Relaxed structures: Pm-3m NdZn(111) on P-3m1 Ag2BaS2(0001)

3 cells of NdZn(111) on 4 of Ag2BaS2(0001), with [11-2] along [11-20]; the film is strained by −2.7% and −2.7% in the plane and +2.8% along its normal. The learned potential PET-MAD placed the film on the substrate, for up to three pairs of terminations. DFT then relaxed up to 6 Å on each side of the interface, with the rest of the substrate held and the rest of the film rigid, and the same atoms of each slab alone.

The interface (32 Ag, 16 Ba, 18 Nd, 32 S and 18 Zn atoms), relaxed in r2SCAN+rVV10:
116
Lattice="8.7052 0 0 -4.3526 7.5389 0 0 0 56" pbc="T T F"
Ag 2.178 1.256 7.53
Ag 6.531 1.256 7.53
Ag 0.002 5.025 7.53
Ag 4.354 5.025 7.53
S 0.001 2.513 8.003
S 4.354 2.513 8.003
S -2.175 6.282 8.003
S 2.178 6.282 8.003
Ba 0.002 0 9.932
Ba 4.355 0 9.932
Ba -2.174 3.77 9.932
Ba 2.179 3.77 9.932
S 2.179 1.255 11.775
S 6.532 1.255 11.775
S 0.003 5.025 11.775
S 4.355 5.025 11.775
Ag 0 2.513 12.659
Ag 4.353 2.513 12.659
Ag -2.176 6.282 12.659
Ag 2.176 6.282 12.659
Ag 2.176 1.256 14.439
Ag 6.529 1.256 14.439
Ag 0 5.026 14.439
Ag 4.353 5.026 14.439
S 0 2.513 15.307
S 4.353 2.513 15.307
S -2.176 6.282 15.307
S 2.176 6.282 15.307
Ba 0 0 17.15
Ba 4.353 0 17.15
Ba -2.176 3.77 17.15
Ba 2.176 3.77 17.15
S 2.176 1.256 18.994
S 6.529 1.256 18.994
S 0 5.026 18.994
S 4.353 5.026 18.994
Ag 0 2.513 19.862
Ag 4.353 2.513 19.862
Ag -2.176 6.282 19.862
Ag 2.176 6.282 19.862
Ag 2.176 1.256 21.642
Ag 6.529 1.256 21.642
Ag 0 5.026 21.642
Ag 4.353 5.026 21.642
S 0 2.513 22.51
S 4.353 2.513 22.51
S -2.176 6.282 22.51
S 2.176 6.282 22.51
Ba 0 0 24.353
Ba 4.353 0 24.353
Ba -2.176 3.77 24.353
Ba 2.176 3.77 24.353
S 2.176 1.256 26.196
S 6.529 1.256 26.196
S 0 5.026 26.196
S 4.353 5.026 26.196
Ag 0 2.513 27.064
Ag 4.353 2.513 27.064
Ag -2.176 6.282 27.064
Ag 2.176 6.282 27.064
Ag 2.176 1.256 28.845
Ag 6.529 1.256 28.845
Ag 0 5.026 28.845
Ag 4.353 5.026 28.845
S -0.025 2.534 29.739
S 4.328 2.569 29.716
S -2.202 6.258 29.688
S 2.182 6.27 29.708
Ba 4.311 0.036 31.423
Ba 0.022 0.015 31.538
Ba 2.124 3.773 31.61
Ba 6.499 3.781 31.641
S 6.443 1.181 33.222
S -0.019 5.272 33.436
S 2.277 1.162 33.455
S 4.243 5.077 33.575
Nd 2.13 6.579 34.937
Nd -2.186 6.047 35.163
Ag 0.816 1.337 35.496
Ag 6.787 2.397 35.518
Nd 3.694 2.791 35.497
Ag 0.3 4.159 35.771
Ag 7.85 0.286 37.332
Zn 4.938 0.56 37.314
Zn 4.612 5.246 37.512
Zn 0.924 2.685 37.694
Nd 6.542 3.037 38.407
Nd 2.125 0.115 38.477
Nd 1.773 5.443 38.461
Zn 3.489 2.896 38.771
Zn 7.84 0.349 39.877
Zn -0.867 5.358 39.905
Nd 4.883 0.491 40.724
Nd 4.843 5.286 40.725
Nd 0.729 2.828 40.772
Zn 2.028 0.346 41.707
Zn 6.38 2.859 41.707
Zn 2.028 5.372 41.707
Nd 7.831 0.346 42.791
Nd 3.479 2.859 42.791
Nd -0.874 5.372 42.791
Zn 4.936 0.343 44.044
Zn 0.583 2.856 44.044
Zn 4.936 5.369 44.044
Nd 2.033 0.337 45
Nd 6.386 2.85 45
Nd 2.033 5.363 45
Zn 7.833 0.328 46.376
Zn 3.481 2.841 46.376
Zn -0.872 5.354 46.376
Nd 4.932 0.325 47.559
Nd 0.58 2.838 47.559
Nd 4.932 5.351 47.559
Zn 2.029 0.325 47.939
Zn 6.382 2.838 47.939
Zn 2.029 5.351 47.939

The strained slab of Pm-3m NdZn(111) alone (18 Nd and 18 Zn atoms), relaxed in r2SCAN+rVV10:
36
Lattice="8.7052 0 0 -4.3526 7.5389 0 0 0 25.6" pbc="T T F"
Nd 7.457 0.552 7.198
Nd 3.104 3.065 7.198
Nd -1.248 5.578 7.198
Zn 4.57 0.578 8.248
Zn 0.217 3.091 8.248
Zn 4.57 5.604 8.248
Nd 1.644 0.536 9.358
Nd 5.997 3.049 9.358
Nd 1.644 5.562 9.358
Zn 7.445 0.53 10.29
Zn 3.092 3.043 10.29
Zn -1.261 5.556 10.29
Nd 4.548 0.539 11.532
Nd 0.195 3.052 11.532
Nd 4.548 5.565 11.532
Zn 1.648 0.542 12.443
Zn 6.001 3.055 12.443
Zn 1.648 5.568 12.443
Nd 7.452 0.542 13.528
Nd 3.099 3.055 13.528
Nd -1.254 5.568 13.528
Zn 4.556 0.539 14.781
Zn 0.203 3.052 14.781
Zn 4.556 5.565 14.781
Nd 1.653 0.533 15.737
Nd 6.006 3.046 15.737
Nd 1.653 5.559 15.737
Zn 7.454 0.524 17.112
Zn 3.101 3.037 17.112
Zn -1.252 5.55 17.112
Nd 4.553 0.52 18.295
Nd 0.2 3.033 18.295
Nd 4.553 5.546 18.295
Zn 1.649 0.52 18.675
Zn 6.002 3.034 18.675
Zn 1.649 5.546 18.675
